Relaxed structures: NbVI6

A uniaxial stress strained NbVI6 along [11-20]. Positive strain is tensile. The atoms and the rest of the lattice relaxed, so that the only stress is the imposed one.

NbVI6 (P-31m), spin-polarized, relaxed in rev-vdW-DF2 (VASP):
{"group": "P-31m", "cell": {"a": 7.057, "c": 6.428}, "sites": [["I", "6k", 0, 0.3228, 0.2518], ["Nb", "1a", 0, 0, 0], ["V", "1b", 0, 0, 0.5]]}

NbVI6 (P-31m), -1.5% uniaxial strain along [11-20], spin-polarized, relaxed in r2SCAN+D3(BJ) (VASP):
{"group": "C2/m", "cell": {"a": 7.04, "b": 12.432, "c": 6.529, "beta": 90.06}, "sites": [["I", "4i", 0.1767, 0.5, 0.7525], ["I", "8j", 0.1611, 0.1592, 0.7511], ["Nb", "2a", 0, 0, 0], ["V", "2c", 0, 0, 0.5]]}

NbVI6 (P-31m), -0.75% uniaxial strain along [11-20], spin-polarized, relaxed in r2SCAN+D3(BJ) (VASP):
{"group": "C2/m", "cell": {"a": 7.094, "b": 12.4, "c": 6.523, "beta": 90.0}, "sites": [["I", "4i", 0.1786, 0.5, 0.7518], ["I", "8j", 0.1605, 0.1595, 0.7516], ["Nb", "2a", 0, 0, 0], ["V", "2c", 0, 0, 0.5]]}

NbVI6 (P-31m), -0.75% uniaxial strain along [11-20], spin-polarized, relaxed in rev-vdW-DF2 (VASP) (doubtful):
{"group": "C2/m", "cell": {"a": 7.004, "b": 12.194, "c": 6.486, "beta": 90.02}, "sites": [["I", "4i", 0.177, 0.5, 0.2529], ["I", "8j", 0.1614, 0.1609, 0.253], ["Nb", "2a", 0, 0, 0], ["V", "2c", 0, 0, 0.5]]}

NbVI6 (P-31m), +0.75% uniaxial strain along [11-20], spin-polarized, relaxed in r2SCAN+D3(BJ) (VASP):
{"group": "C2/m", "cell": {"a": 7.201, "b": 12.359, "c": 6.514, "beta": 90.03}, "sites": [["I", "4i", 0.1826, 0.5, 0.248], ["I", "8j", 0.1588, 0.1599, 0.2485], ["Nb", "2a", 0, 0, 0], ["V", "2c", 0, 0, 0.5]]}

NbVI6 (P-31m), +0.75% uniaxial strain along [11-20], spin-polarized, relaxed in rev-vdW-DF2 (VASP):
{"group": "C2/m", "cell": {"a": 7.11, "b": 12.206, "c": 6.423, "beta": 90.04}, "sites": [["I", "4i", 0.1791, 0.5, 0.748], ["I", "8j", 0.1605, 0.1616, 0.7483], ["Nb", "2a", 0, 0, 0], ["V", "2c", 0, 0, 0.5]]}

NbVI6 (P-31m), +1.5% uniaxial strain along [11-20], spin-polarized, relaxed in r2SCAN+D3(BJ) (VASP):
{"group": "C2/m", "cell": {"a": 7.255, "b": 12.341, "c": 6.511, "beta": 90.04}, "sites": [["I", "4i", 0.1845, 0.5, 0.248], ["I", "8j", 0.1579, 0.1602, 0.2485], ["Nb", "2a", 0, 0, 0], ["V", "2c", 0, 0, 0.5]]}

NbVI6 (P-31m), +1.5% uniaxial strain along [11-20], spin-polarized, relaxed in rev-vdW-DF2 (VASP):
{"group": "C2/m", "cell": {"a": 7.163, "b": 12.185, "c": 6.418, "beta": 90.02}, "sites": [["I", "4i", 0.1811, 0.5, 0.7482], ["I", "8j", 0.1597, 0.1619, 0.7482], ["Nb", "2a", 0, 0, 0], ["V", "2c", 0, 0, 0.5]]}

NbVI6 (P-31m), +1.5% uniaxial strain along [11-20], other dimensions held, spin-polarized, relaxed in r2SCAN+D3(BJ) (VASP):
{"group": "C2/m", "cell": {"a": 7.255, "b": 12.38, "c": 6.516, "beta": 90.0}, "sites": [["I", "4i", 0.1847, 0.5, 0.2484], ["I", "8j", 0.1578, 0.1597, 0.2482], ["Nb", "2a", 0, 0, 0], ["V", "2c", 0, 0, 0.5]]}

NbVI6 (P-31m), +1.5% uniaxial strain along [11-20], other dimensions held, spin-polarized, relaxed in rev-vdW-DF2 (VASP):
{"group": "C2/m", "cell": {"a": 7.163, "b": 12.223, "c": 6.428, "beta": 90.0}, "sites": [["I", "4i", 0.1813, 0.5, 0.2517], ["I", "8j", 0.1596, 0.1614, 0.2518], ["Nb", "2a", 0, 0, 0], ["V", "2c", 0, 0, 0.5]]}
